Relaxed structures from a DFT study of the recoil ejection of F from the surface of initially bare Si(100), with buckled dimers (p(2×2)), then modified (added HF: 0.8 per nm²)

They can include metastable forms, forms that only their symmetry keeps from distorting, and reference structures, such as a clean host or a free molecule. Many lattices were held, and may come from another functional. Learned potentials proposed many of the starting structures, and made any amorphous part.

A slab (1 F, 17 H and 56 Si atoms), relaxed in r2SCAN with the first 32 atoms held:
74
Lattice="10.8715 0 0 0 10.8715 0 0 0 24.4" pbc="T T F"
H 0.814 0.797 2.007
H 6.227 0.815 2
H 1.92 1.904 2.007
H 7.338 1.927 2
H 3.515 3.532 2.007
H 8.969 3.509 2
H 4.622 4.638 2.007
H 10.08 4.62 2
H 6.25 6.233 2.007
H 0.791 6.251 2
H 7.356 7.339 2.007
H 1.903 7.362 2
H 3.533 8.945 2
H 8.951 8.968 2.007
H 4.644 10.056 2
H 10.057 10.074 2.007
Si 0 0 2.928
Si 5.436 0 2.928
Si 2.718 2.718 2.928
Si 8.154 2.718 2.928
Si 0 5.436 2.928
Si 5.436 5.436 2.928
Si 2.718 8.154 2.928
Si 8.154 8.154 2.928
Si 4.077 1.359 4.287
Si 9.513 1.359 4.287
Si 1.359 4.077 4.287
Si 6.795 4.077 4.287
Si 4.077 6.795 4.287
Si 9.513 6.795 4.287
Si 1.359 9.513 4.287
Si 6.795 9.513 4.287
Si 2.676 0.042 5.638
Si 0.008 2.711 5.646
Si 5.425 2.728 5.647
Si 2.758 5.401 5.645
Si 8.109 5.481 5.642
Si 5.455 8.134 5.639
Si 10.861 8.164 5.647
Si 8.188 10.832 5.645
Si 6.805 1.336 6.92
Si 9.488 4.102 6.906
Si 1.381 6.784 6.919
Si 4.063 9.526 6.884
Si 1.341 1.377 7.092
Si 4.101 4.069 7.092
Si 6.781 6.809 7.106
Si 9.521 9.489 7.093
Si 8.154 2.718 8.239
Si 0.001 5.434 8.239
Si 2.76 8.139 8.223
Si 5.449 10.829 8.223
Si 10.857 0.005 8.487
Si 2.714 2.732 8.486
Si 5.434 5.435 8.517
Si 8.154 8.156 8.517
Si 4.13 1.264 9.71
Si 1.454 9.46 9.708
Si 9.367 1.358 9.767
Si 6.951 4.085 9.775
Si 1.362 4.221 9.768
Si 9.505 6.637 9.774
Si 3.963 6.838 9.761
Si 6.752 9.628 9.762
Si 6.199 2.006 10.49
Si 10.178 3.412 10.505
Si 0.711 7.392 10.492
Si 4.984 8.606 10.942
Si 3.286 10.304 10.933
Si 7.721 0.405 11.192
Si 8.604 4.985 11.229
Si 2.313 5.87 11.19
H 5.316 8.274 12.357
F 2.845 10.743 12.427
